Relaxed structures from a DFT study of interstitial H in amorphous In-Ga-Zn oxide (In:Ga:Zn = 3:2:1)

They can include metastable forms and reference structures, such as a clean host or a free molecule. Learned potentials proposed many of the starting structures, and made any amorphous part.

A periodic cell (Ga24HIn36O102Zn12, charge +1), relaxed in r2SCAN:
175
Lattice="13.0751 0 0 0 13.0751 0 0 0 13.0751" pbc="T T T"
O 9.955 2.937 0.004
O 8.746 9.351 0.016
O 6.467 2.979 0.115
O 11.702 0.368 0.406
Zn 0.246 7.229 0.442
In 7.804 7.437 0.382
In 8.171 1.917 0.619
In 12.204 2.352 0.674
O 1.113 1.182 0.809
Zn 2.261 2.854 0.831
In 9.403 4.752 0.875
O 4.198 6.058 0.866
H 10.784 7.774 0.948
O 5.995 8.591 0.903
O 1.078 11.569 0.876
O 7.436 5.511 1.137
In 7.074 12.119 1.052
O 0.437 3.838 1.164
O 10.728 11.098 1.163
In 5.623 4.458 1.343
O 3.179 9.088 1.308
In 12.621 10.275 1.541
O 3.526 13.012 1.534
Ga 4.489 7.737 1.594
O 11.028 8.309 1.737
O 9.054 0.431 1.805
Ga 9.516 9.693 1.755
O 6.55 0.826 2.042
O 3.933 3.163 2.065
Ga 1.71 12.958 2.135
Zn 4.683 1.279 2.275
O 0.616 6.826 2.269
O 7.961 10.797 2.31
O 10.859 5.076 2.442
O 8.491 8.071 2.414
In 10.937 12.92 2.405
O 8.588 3.189 2.485
Ga 3.368 10.344 2.72
In 13.041 4.929 2.817
O 11.736 2.041 2.878
In 6.731 9.126 3.021
O 5.169 10.665 2.957
O 12.875 12.6 3.098
In 10.125 6.944 3.301
O 5.332 7.557 3.272
Zn 10.348 3.389 3.406
O 1.677 1.302 3.492
O 5.651 4.675 3.504
O 13.046 9.714 3.531
O 2.323 11.66 3.459
In 8.114 1.049 3.589
O 10.068 10.033 3.648
O 1.801 4.385 3.683
Ga 3.634 4.156 3.808
Zn 7.613 4.386 3.782
In 1.184 7.933 3.825
O 2.931 9.031 3.98
Ga 12.977 1.332 4.111
Zn 8.658 11.273 4.191
O 4.687 0.622 4.297
O 9.886 12.909 4.293
O 8.864 5.72 4.388
Ga 5.385 6.29 4.629
Ga 11.455 9.455 4.62
In 5.522 11.727 4.685
Ga 2.957 1.176 4.757
O 11.486 7.643 4.787
In 0.655 11.501 4.775
O 7.429 2.57 4.883
O 7.212 9.959 4.916
O 12.323 4.97 4.966
O 3.716 5.685 5.031
O 7.311 12.698 4.994
O 10.284 2.751 5.234
O 3.66 2.857 5.199
Zn 1.338 4.228 5.489
O 12.674 0.141 5.635
O 0.23 2.564 5.604
Ga 3.054 9.484 5.746
In 5.556 2.047 5.751
O 1.319 7.404 5.761
O 11.923 10.639 5.945
Ga 11.733 3.533 6.03
O 6.537 6.21 6.014
O 4.277 10.925 6.12
O 2.289 0.279 6.192
In 10.74 12.585 6.198
Ga 8.71 2.682 6.278
O 1.556 10.367 6.295
In 8.623 6.345 6.382
In 12.544 6.557 6.424
Ga 8.079 9.754 6.55
O 4.044 8.247 6.622
O 9.115 8.334 6.814
O 9.204 11.255 6.893
Zn 0.7 1.121 6.992
O 8.643 4.305 6.991
In 2.953 6.435 6.98
O 8.959 1.083 7.132
O 5.567 0.312 7.166
O 1.159 5.121 7.171
In 7.511 12.561 7.249
O 6.199 3.001 7.439
O 10.604 6.27 7.518
In 3.544 12.421 7.545
Zn 6.29 4.988 7.642
In 0.038 10.046 7.693
O 6.816 10.533 7.654
O 11.629 3.728 7.826
In 5.052 9.552 7.889
O 12.788 7.948 8.033
O 4.425 5.38 8.097
O 11.063 12.938 8.271
In 10.563 8.088 8.559
In 9.748 4.614 8.734
O 7.751 5.979 8.699
O 0.545 1.729 8.77
In 0.441 3.888 8.776
O 3.601 10.756 8.827
O 0.868 11.714 8.796
In 5.48 1.691 8.915
O 11.387 10.029 8.898
O 3.572 0.806 8.999
Ga 9.7 1.031 9.042
O 2.604 7.353 8.969
Zn 9.92 11.293 8.955
O 5.623 8.049 9.201
O 8.396 12.681 9.302
O 2.397 3.635 9.536
O 9.344 2.719 9.562
Ga 3.98 4.529 9.639
Ga 7.315 7.411 9.717
O 8.845 8.508 9.704
In 12.616 0.108 9.787
In 0.736 7.302 9.89
Ga 2.113 10.91 9.919
Ga 4.075 7.489 10.055
O 5.204 3.306 10.182
O 0.253 5.33 10.272
In 2.376 1.781 10.375
O 1.041 9.398 10.39
O 11.607 7.754 10.611
O 6.051 0.674 10.675
O 10.742 0.79 10.696
O 10.29 4.952 10.678
Ga 7.319 12.48 10.847
O 7.103 10.645 10.893
O 4.169 5.866 10.951
O 9.984 10.748 10.987
Zn 10.597 2.94 11.115
In 12.039 9.786 11.051
O 1.113 0.403 11.164
Ga 8.588 9.538 11.254
O 7.076 7.917 11.511
O 3.978 8.707 11.45
Ga 10.969 6.317 11.616
O 2.717 11.199 11.639
O 12.371 11.743 11.568
O 12.51 2.975 11.715
Zn 5.408 2.278 11.792
Ga 0.374 4.533 12.031
O 3.604 1.611 12.133
In 5.702 9.595 12.08
O 1.793 7.156 12.206
In 10.355 12.415 12.235
O 2.206 4.247 12.419
Ga 3.076 5.851 12.446
In 2.163 9.295 12.441
O 8.228 12.978 12.445
In 3.789 12.687 12.59
Ga 0.389 12.842 12.736
O 12.306 5.804 12.775
O 5.508 11.54 12.916
O 9.727 6.59 12.993
O 0.04 9.114 12.973

A periodic cell (Ga24HIn36O102Zn12, charge +1), relaxed in HSE06:
175
Lattice="13.0751 0 0 0 13.0751 0 0 0 13.0751" pbc="T T T"
O 9.923 2.955 0.012
O 8.757 9.327 0.01
O 6.443 2.954 0.148
O 11.69 0.38 0.395
In 7.804 7.428 0.372
Zn 0.245 7.238 0.463
In 8.164 1.937 0.652
In 12.191 2.358 0.682
O 1.105 1.208 0.815
In 9.4 4.762 0.896
O 4.211 6.056 0.873
O 5.999 8.582 0.897
O 1.074 11.606 0.86
Zn 2.168 2.949 0.997
H 10.738 7.736 0.958
In 7.094 12.124 1.033
O 7.431 5.503 1.106
O 10.737 11.095 1.181
O 0.366 3.83 1.276
In 5.623 4.462 1.347
O 3.188 9.084 1.312
In 12.637 10.315 1.527
O 3.521 13.026 1.529
Ga 4.498 7.736 1.593
O 10.998 8.274 1.734
Ga 9.521 9.677 1.747
O 9.05 0.453 1.819
O 6.555 0.804 2.046
O 3.926 3.179 2.093
Ga 1.711 12.967 2.121
Zn 4.688 1.286 2.264
O 0.611 6.841 2.299
O 7.96 10.794 2.285
O 8.47 8.062 2.402
In 10.928 12.925 2.396
O 8.582 3.2 2.492
O 10.831 5.089 2.472
Ga 3.368 10.326 2.727
O 11.709 1.997 2.883
In 13.02 4.975 2.874
In 6.733 9.128 3.006
O 5.161 10.652 2.971
O 12.861 12.584 3.083
In 10.092 6.955 3.318
O 5.33 7.569 3.274
Zn 10.348 3.367 3.402
O 2.305 11.643 3.431
O 1.674 1.282 3.5
O 5.657 4.69 3.499
O 13.034 9.71 3.508
In 8.104 1.028 3.598
O 10.047 9.993 3.645
O 1.808 4.397 3.689
Ga 3.638 4.169 3.83
Zn 7.617 4.39 3.795
In 1.182 7.951 3.841
O 2.922 9.035 4
Ga 12.97 1.314 4.102
Zn 8.655 11.256 4.175
O 4.693 0.62 4.3
O 9.887 12.889 4.29
O 8.832 5.754 4.412
Ga 5.389 6.297 4.622
Ga 11.451 9.443 4.595
In 0.647 11.485 4.741
In 5.525 11.729 4.67
Ga 2.965 1.173 4.754
O 11.472 7.638 4.787
O 7.435 2.55 4.883
O 7.213 9.947 4.9
O 12.326 4.967 4.987
O 3.731 5.69 5.048
O 7.308 12.681 4.982
O 3.678 2.849 5.191
O 10.281 2.756 5.242
Zn 1.331 4.22 5.491
O 12.687 0.115 5.615
O 0.217 2.55 5.588
In 5.562 2.046 5.745
O 1.297 7.359 5.748
Ga 3.061 9.522 5.754
O 11.914 10.624 5.924
Ga 11.734 3.521 6.034
O 6.521 6.22 6.019
O 4.282 10.949 6.112
O 2.324 0.287 6.202
In 10.756 12.549 6.176
Ga 8.707 2.687 6.282
O 1.524 10.352 6.262
In 8.596 6.344 6.41
In 12.529 6.556 6.428
Ga 8.066 9.749 6.535
O 4.009 8.279 6.657
O 9.078 8.325 6.845
O 9.196 11.249 6.862
Zn 0.714 1.105 6.967
O 8.681 4.309 6.996
In 2.945 6.447 6.985
O 8.932 1.094 7.144
O 5.608 0.331 7.159
O 1.181 5.108 7.176
In 7.528 12.552 7.238
O 6.194 3.027 7.411
O 10.608 6.288 7.528
In 3.606 12.451 7.535
Zn 6.25 5.015 7.649
O 6.799 10.533 7.63
In 0.02 10.047 7.671
O 11.666 3.752 7.822
In 5.047 9.555 7.912
O 12.786 7.958 8.02
O 4.383 5.378 8.117
O 11.074 12.942 8.233
In 10.552 8.09 8.566
O 0.555 1.721 8.744
In 9.789 4.611 8.72
O 7.734 5.991 8.687
In 0.478 3.874 8.763
O 3.597 10.784 8.81
O 0.84 11.68 8.809
In 5.521 1.731 8.898
O 11.383 10.017 8.888
Zn 9.942 11.297 8.947
O 3.619 0.849 8.95
Ga 9.713 1.027 9.021
O 2.596 7.355 8.982
O 5.611 8.049 9.211
O 8.437 12.652 9.286
O 9.39 2.719 9.545
O 2.385 3.617 9.616
Ga 3.964 4.522 9.661
Ga 7.31 7.412 9.72
O 8.85 8.491 9.729
In 12.623 0.111 9.767
In 0.72 7.307 9.858
Ga 2.109 10.887 9.908
Ga 4.064 7.483 10.069
O 5.223 3.327 10.174
O 0.273 5.333 10.241
In 2.418 1.732 10.364
O 1.043 9.379 10.397
O 6.169 0.72 10.606
O 11.613 7.765 10.611
O 10.758 0.77 10.665
O 10.299 4.976 10.656
Ga 7.364 12.477 10.832
O 7.123 10.646 10.907
O 4.133 5.862 10.967
In 12.058 9.791 11.049
O 10.011 10.736 10.999
Zn 10.581 2.961 11.125
O 1.085 0.436 11.153
Ga 8.608 9.54 11.258
O 3.99 8.727 11.442
O 7.065 7.903 11.513
Ga 10.968 6.328 11.617
O 2.696 11.188 11.632
O 12.38 11.745 11.567
Zn 5.452 2.256 11.762
O 12.48 3.005 11.752
O 3.684 1.502 12.036
Ga 0.365 4.553 11.986
In 5.723 9.582 12.082
O 1.807 7.167 12.244
In 10.375 12.421 12.21
In 2.172 9.281 12.437
O 8.252 12.964 12.446
O 2.153 4.271 12.507
Ga 3.063 5.848 12.475
In 3.786 12.635 12.612
Ga 0.383 12.874 12.727
O 12.323 5.821 12.752
O 5.523 11.525 12.917
O 9.725 6.573 12.991
O 0.056 9.132 12.99

A periodic cell (Ga24HIn36O102Zn12, charge -1), relaxed in r2SCAN:
175
Lattice="13.0751 0 0 0 13.0751 0 0 0 13.0751" pbc="T T T"
O 6.489 2.966 0.072
In 7.774 7.391 0.356
O 11.684 0.407 0.465
In 8.206 1.915 0.605
In 12.216 2.398 0.714
Zn 2.325 2.834 0.715
O 1.111 1.222 0.815
O 4.191 6.065 0.823
Zn 12.545 7.346 0.805
In 9.409 4.752 0.889
O 5.985 8.584 0.932
O 0.994 11.62 0.932
O 0.521 3.924 1.01
O 10.713 11.069 1.008
In 7.135 12.11 1.041
O 7.422 5.479 1.232
In 5.595 4.442 1.282
O 3.183 9.099 1.302
In 12.597 10.22 1.513
O 3.508 13.013 1.515
Ga 4.466 7.732 1.603
Ga 9.583 9.604 1.679
O 9.066 0.36 1.766
O 11.167 8.418 1.845
O 6.576 0.823 2.014
O 3.951 3.125 2.02
Ga 1.695 12.999 2.142
Zn 4.703 1.239 2.261
O 10.93 5.226 2.327
O 0.585 6.766 2.29
O 8.518 8.06 2.336
O 7.991 10.757 2.29
In 10.881 12.692 2.41
O 8.63 3.101 2.465
In 13.063 4.804 2.792
Ga 3.328 10.32 2.771
O 11.975 2.59 2.96
In 6.751 9.109 2.993
O 5.142 10.619 3.003
O 12.814 12.806 3.134
In 10.208 7.012 3.299
O 5.325 7.547 3.277
O 1.697 1.338 3.497
O 5.61 4.656 3.461
O 0.051 9.906 3.524
O 2.33 11.716 3.47
In 8.153 1.067 3.559
Zn 10.284 3.702 3.562
O 10.205 10.282 3.566
Zn 7.538 4.325 3.686
O 1.845 4.365 3.674
Ga 3.67 4.116 3.793
In 0.993 7.937 3.861
O 2.817 8.997 3.956
Ga 12.972 1.463 4.097
O 9.073 5.329 4.229
Zn 8.636 11.267 4.188
O 4.697 0.577 4.279
O 9.88 12.991 4.289
Ga 11.531 9.557 4.548
Ga 5.394 6.282 4.627
Ga 2.977 1.146 4.743
O 11.938 7.774 4.734
In 5.495 11.666 4.742
H 9.433 7.795 4.807
In 0.702 11.617 4.827
O 7.438 2.551 4.871
O 7.269 9.907 4.911
O 12.362 5.034 5
O 7.301 12.667 4.954
O 3.76 5.621 5.068
O 3.701 2.818 5.189
O 10.33 2.757 5.298
Zn 1.383 4.274 5.484
O 12.662 0.231 5.652
In 5.584 1.996 5.738
O 0.289 2.625 5.652
O 1.527 7.56 5.837
Ga 2.886 9.242 5.774
O 6.681 6.156 5.885
O 11.937 10.704 5.947
Ga 11.776 3.586 6.059
In 8.793 6.398 6.081
O 4.214 10.836 6.124
O 2.256 0.245 6.159
In 10.743 12.626 6.183
Ga 8.713 2.723 6.275
O 1.573 10.408 6.348
In 12.671 6.616 6.467
O 4.147 8.182 6.567
Ga 8.065 9.731 6.585
O 8.597 4.388 6.935
O 9.21 11.246 6.86
Zn 0.714 1.169 6.997
In 3.064 6.386 7.02
O 5.536 0.258 7.122
O 8.957 1.097 7.11
O 1.206 5.168 7.169
O 8.858 8.258 7.166
In 7.519 12.572 7.212
O 6.28 2.919 7.431
O 10.634 6.32 7.393
In 3.472 12.328 7.519
Zn 6.466 4.954 7.604
O 6.785 10.586 7.619
In 0.032 10.049 7.706
O 11.652 3.788 7.848
In 5.047 9.54 7.846
O 4.564 5.316 8.048
O 12.833 7.951 8.086
O 11.068 12.953 8.267
In 10.55 8.048 8.601
In 9.684 4.671 8.693
O 0.55 1.751 8.783
In 0.46 3.918 8.797
O 0.881 11.719 8.824
In 5.448 1.625 8.874
O 7.728 5.815 8.923
O 11.362 10.012 8.876
O 3.605 10.717 8.864
Zn 9.943 11.318 8.918
O 3.534 0.747 8.962
Ga 9.702 1.051 9.03
O 2.678 7.332 8.963
O 5.669 8.048 9.165
O 8.405 12.685 9.277
O 2.476 3.614 9.404
O 9.351 2.742 9.52
Ga 4.061 4.515 9.6
In 12.635 0.126 9.793
Ga 7.308 7.331 9.794
O 8.897 8.336 9.909
In 0.817 7.28 9.965
Ga 2.12 10.89 9.957
Ga 4.14 7.498 10.066
O 5.194 3.219 10.164
O 0.333 5.308 10.308
In 2.399 1.803 10.355
O 1.029 9.399 10.373
O 10.46 4.944 10.541
O 6.027 0.606 10.637
O 11.616 7.766 10.591
O 10.755 0.82 10.683
Ga 7.327 12.448 10.818
O 4.263 5.845 10.912
O 7.128 10.61 10.869
In 12.053 9.791 11.05
O 10.005 10.787 10.956
Zn 10.644 2.983 11.077
O 1.117 0.447 11.184
Ga 8.645 9.567 11.251
O 3.986 8.741 11.427
Ga 10.927 6.332 11.565
O 6.898 7.805 11.556
O 12.378 11.772 11.564
O 12.517 3.01 11.748
O 2.652 11.16 11.703
Zn 5.437 2.211 11.774
O 1.831 7.113 12.02
O 3.619 1.567 12.119
Ga 0.392 4.582 12.121
In 5.725 9.57 12.097
In 10.373 12.455 12.226
O 2.29 4.205 12.303
Ga 3.094 5.842 12.368
O 8.235 12.981 12.403
In 2.133 9.17 12.454
In 3.788 12.634 12.588
O 12.256 5.871 12.741
O 9.56 6.46 12.804
Ga 0.373 12.879 12.754
O 0.02 9.076 12.941
O 5.548 11.535 12.909
O 9.957 2.954 13.043
O 8.707 9.328 13.056

A periodic cell (Ga24HIn36O102Zn12, charge -1), relaxed in HSE06:
175
Lattice="13.0751 0 0 0 13.0751 0 0 0 13.0751" pbc="T T T"
O 6.441 2.945 0.105
O 11.689 0.425 0.39
In 7.803 7.405 0.363
In 8.172 1.93 0.626
In 12.165 2.408 0.725
O 1.098 1.245 0.818
O 4.191 6.077 0.829
Zn 12.559 7.417 0.808
Zn 2.193 2.943 0.936
In 9.388 4.749 0.909
O 5.998 8.585 0.923
O 1.024 11.648 0.878
In 7.154 12.113 1.025
O 10.72 11.139 1.117
O 0.405 3.892 1.202
O 7.407 5.481 1.177
In 5.586 4.459 1.28
O 3.193 9.098 1.302
In 12.599 10.318 1.525
O 3.503 13.041 1.507
Ga 4.485 7.741 1.597
Ga 9.607 9.62 1.716
O 9.043 0.398 1.772
O 11.153 8.4 1.859
O 6.569 0.8 2.019
O 3.932 3.156 2.055
Ga 1.692 12.993 2.121
Zn 4.703 1.259 2.245
O 0.647 6.863 2.285
O 8.5 8.05 2.335
O 7.982 10.762 2.278
O 10.932 5.173 2.364
In 10.93 12.937 2.385
O 8.599 3.118 2.452
Ga 3.339 10.305 2.763
O 11.693 2.129 2.902
In 0.009 4.987 2.851
In 6.763 9.114 2.985
O 5.144 10.61 2.999
O 12.857 12.681 3.101
In 10.172 7.002 3.285
O 5.334 7.562 3.274
O 5.618 4.673 3.449
O 2.334 11.694 3.441
O 1.675 1.321 3.494
Zn 10.271 3.636 3.542
O 0.034 9.873 3.509
In 8.14 1.037 3.569
O 10.117 10.116 3.632
Zn 7.534 4.311 3.696
O 1.85 4.4 3.69
Ga 3.676 4.145 3.821
In 1.019 7.969 3.911
O 2.838 9.012 3.988
Ga 12.95 1.369 4.084
O 9.055 5.331 4.221
Zn 8.652 11.255 4.167
O 4.696 0.579 4.281
O 9.889 12.941 4.281
Ga 11.518 9.493 4.538
Ga 5.418 6.29 4.614
Ga 2.973 1.142 4.728
O 11.964 7.728 4.733
In 5.517 11.673 4.703
H 9.458 7.762 4.821
In 0.702 11.549 4.781
O 7.433 2.529 4.862
O 7.24 9.91 4.903
O 7.305 12.661 4.947
O 12.371 4.997 4.991
O 3.796 5.633 5.083
O 3.701 2.812 5.174
O 10.3 2.771 5.306
Zn 1.361 4.219 5.49
O 12.687 0.153 5.619
O 0.235 2.575 5.597
In 5.577 1.996 5.725
O 1.498 7.456 5.837
Ga 2.99 9.364 5.774
O 6.686 6.181 5.888
O 11.934 10.642 5.935
Ga 11.76 3.561 6.059
In 8.8 6.393 6.075
O 4.24 10.881 6.108
In 10.775 12.533 6.149
O 2.3 0.258 6.169
Ga 8.683 2.737 6.285
O 1.549 10.366 6.308
In 12.674 6.589 6.476
O 4.121 8.233 6.626
Ga 8.056 9.72 6.559
O 9.201 11.235 6.829
O 8.616 4.404 6.942
Zn 0.718 1.134 6.962
In 3.044 6.411 7.012
O 5.585 0.285 7.118
O 8.898 1.128 7.141
O 8.86 8.258 7.148
O 1.217 5.114 7.176
In 7.54 12.56 7.2
O 6.266 2.962 7.384
O 10.64 6.329 7.404
In 3.564 12.385 7.506
Zn 6.434 5 7.609
O 6.782 10.579 7.606
In 0.03 10.023 7.689
O 11.675 3.807 7.84
In 5.063 9.545 7.907
O 4.519 5.33 8.063
O 12.837 7.942 8.087
O 11.071 12.958 8.209
In 10.546 8.05 8.6
O 0.556 1.74 8.742
In 9.689 4.68 8.697
In 0.478 3.902 8.797
O 3.605 10.759 8.833
O 0.853 11.689 8.817
O 3.598 0.812 8.905
In 5.512 1.681 8.854
O 7.717 5.818 8.937
O 11.364 9.999 8.863
Zn 9.965 11.316 8.917
Ga 9.709 1.05 8.998
O 2.668 7.326 8.979
O 5.658 8.041 9.203
O 8.45 12.649 9.26
O 9.389 2.745 9.507
O 2.452 3.613 9.522
Ga 4.043 4.517 9.614
In 12.63 0.121 9.76
Ga 7.317 7.337 9.803
O 8.9 8.347 9.897
Ga 2.115 10.881 9.931
In 0.81 7.284 9.961
O 5.227 3.258 10.146
Ga 4.118 7.488 10.093
In 2.439 1.748 10.332
O 0.325 5.311 10.292
O 1.034 9.395 10.374
O 10.447 4.973 10.544
O 6.158 0.666 10.562
O 10.763 0.791 10.641
O 11.615 7.778 10.604
Ga 7.377 12.447 10.802
O 4.214 5.835 10.941
O 7.148 10.615 10.891
In 12.069 9.796 11.046
O 10.027 10.764 10.972
Zn 10.612 3 11.086
O 1.086 0.481 11.151
Ga 8.657 9.554 11.267
O 3.999 8.752 11.438
O 12.387 11.773 11.547
Ga 10.934 6.342 11.583
O 6.947 7.838 11.565
Zn 5.468 2.201 11.733
O 2.658 11.159 11.671
O 12.472 3.059 11.806
O 3.695 1.459 12.004
O 1.831 7.151 12.01
Ga 0.358 4.615 12.094
In 5.74 9.571 12.1
In 10.388 12.442 12.206
Ga 3.058 5.863 12.404
O 8.259 12.963 12.405
O 2.19 4.265 12.466
In 2.132 9.193 12.452
In 3.787 12.594 12.611
Ga 0.377 12.915 12.725
O 12.284 5.914 12.755
O 9.58 6.444 12.836
O 5.559 11.529 12.911
O 9.905 2.962 13.044
O 0.026 9.141 12.969
O 8.763 9.32 13.071

A periodic cell (Ga24HIn36O102Zn12, charge +1), relaxed in r2SCAN:
175
Lattice="13.0751 0 0 0 13.0751 0 0 0 13.0751" pbc="T T T"
O 6.445 2.975 0.097
O 11.681 0.384 0.398
In 7.716 7.356 0.382
In 8.162 1.937 0.608
In 12.204 2.368 0.663
Zn 12.592 7.406 0.746
O 1.093 1.191 0.807
Zn 2.28 2.832 0.757
O 4.197 6.086 0.824
In 9.414 4.749 0.862
O 6.016 8.605 0.87
O 1.047 11.586 0.893
O 0.444 3.867 1.122
In 7.048 12.157 1.069
O 7.413 5.465 1.182
O 10.711 11.125 1.204
In 5.574 4.441 1.325
O 3.198 9.101 1.292
O 3.495 13.028 1.541
Ga 4.488 7.749 1.58
In 12.607 10.291 1.589
O 9.029 0.443 1.803
O 11.157 8.39 1.838
Ga 9.639 9.655 1.87
O 6.53 0.853 2.054
O 3.919 3.164 2.059
Ga 1.684 12.967 2.149
O 7.998 10.749 2.2
Zn 4.658 1.282 2.284
O 0.593 6.841 2.267
O 8.514 8.076 2.327
O 10.901 5.077 2.393
In 10.93 12.96 2.4
O 8.607 3.202 2.473
Ga 3.362 10.343 2.724
In 0.01 4.923 2.808
O 11.74 2.068 2.872
O 5.172 10.669 2.945
In 6.755 9.137 2.995
O 12.866 12.622 3.114
In 10.234 6.978 3.22
O 5.36 7.563 3.242
Zn 10.361 3.431 3.408
O 1.669 1.315 3.497
O 5.641 4.684 3.488
O 2.324 11.667 3.468
In 8.111 1.085 3.585
O 13.065 9.771 3.595
O 1.816 4.384 3.699
Zn 7.619 4.439 3.717
Ga 3.646 4.159 3.816
In 1.132 7.942 3.841
O 10.021 10.027 3.751
O 2.914 9.018 3.967
Ga 12.968 1.343 4.115
Zn 8.625 11.31 4.166
O 4.669 0.617 4.299
O 8.918 5.76 4.29
O 9.875 12.929 4.283
Ga 5.393 6.304 4.616
Ga 11.466 9.464 4.657
In 5.497 11.72 4.693
Ga 2.945 1.179 4.764
O 11.552 7.65 4.802
In 0.672 11.527 4.813
O 7.416 2.598 4.862
O 7.198 9.976 4.89
O 12.335 4.977 4.96
O 3.733 5.691 5.032
O 7.292 12.706 4.966
O 10.273 2.782 5.229
O 3.662 2.857 5.205
Zn 1.338 4.227 5.502
O 12.66 0.159 5.645
O 0.226 2.571 5.608
In 5.558 2.037 5.741
Ga 3.032 9.443 5.742
O 1.354 7.434 5.783
Ga 11.731 3.548 6.028
O 6.58 6.215 5.974
O 11.93 10.651 5.985
O 4.255 10.908 6.123
O 2.259 0.27 6.186
In 10.734 12.581 6.188
Ga 8.69 2.695 6.264
In 8.679 6.36 6.28
O 1.573 10.373 6.329
In 12.574 6.56 6.439
Ga 8.081 9.754 6.522
O 4.071 8.233 6.605
O 9.142 8.345 6.74
O 8.607 4.337 6.947
O 9.19 11.264 6.884
Zn 0.685 1.141 7.002
In 2.968 6.427 6.982
O 8.947 1.087 7.104
O 5.545 0.292 7.153
O 1.152 5.124 7.18
In 7.497 12.563 7.235
O 6.222 2.976 7.43
O 10.593 6.268 7.487
In 3.497 12.396 7.55
Zn 6.327 4.978 7.61
O 6.816 10.522 7.636
In 0.057 10.031 7.724
O 11.613 3.731 7.823
In 5.042 9.555 7.876
O 4.452 5.363 8.072
O 12.79 7.933 8.065
O 11.054 12.944 8.264
In 10.571 8.088 8.528
In 9.704 4.616 8.701
O 7.736 5.943 8.744
O 0.529 1.742 8.785
In 0.407 3.91 8.81
O 0.886 11.723 8.804
In 5.457 1.676 8.896
O 11.381 10.034 8.897
O 3.608 10.752 8.858
Zn 9.917 11.3 8.926
O 3.542 0.806 8.984
Ga 9.691 1.038 9.017
O 2.61 7.351 8.953
O 5.615 8.072 9.222
O 8.379 12.69 9.29
O 9.311 2.716 9.53
O 2.385 3.656 9.52
Ga 3.986 4.529 9.62
O 8.786 8.556 9.563
Ga 7.297 7.409 9.69
In 12.615 0.105 9.784
In 0.77 7.287 9.953
Ga 2.111 10.905 9.951
Ga 4.064 7.484 10.056
O 5.175 3.278 10.17
O 0.193 5.339 10.305
In 2.353 1.799 10.363
O 1.004 9.407 10.37
O 10.309 4.907 10.621
O 11.503 7.777 10.608
O 6.018 0.664 10.665
O 10.738 0.811 10.681
Ga 7.326 12.521 10.846
O 4.205 5.856 10.936
In 12.019 9.792 11.046
O 7.111 10.684 10.994
O 9.938 10.769 10.962
Zn 10.604 2.934 11.088
Ga 8.559 9.524 11.13
O 1.125 0.381 11.167
O 7.154 8.016 11.503
O 3.964 8.676 11.473
Ga 10.943 6.281 11.557
O 12.339 11.758 11.558
O 12.512 3.021 11.727
O 2.704 11.136 11.68
Zn 5.381 2.261 11.783
O 1.761 7.134 12.041
O 3.567 1.617 12.143
Ga 0.362 4.597 12.108
In 5.629 9.649 12.076
In 10.34 12.437 12.219
O 2.212 4.262 12.398
Ga 3.051 5.882 12.404
O 8.219 13.008 12.447
In 2.093 9.197 12.459
In 3.719 12.681 12.602
Ga 0.366 12.844 12.739
O 12.231 5.852 12.793
O 9.595 6.524 12.859
H 9.799 8.416 12.915
O 5.47 11.571 12.945
O 9.142 9.141 12.969
O 13.055 9.14 12.97
O 9.946 2.936 13.056
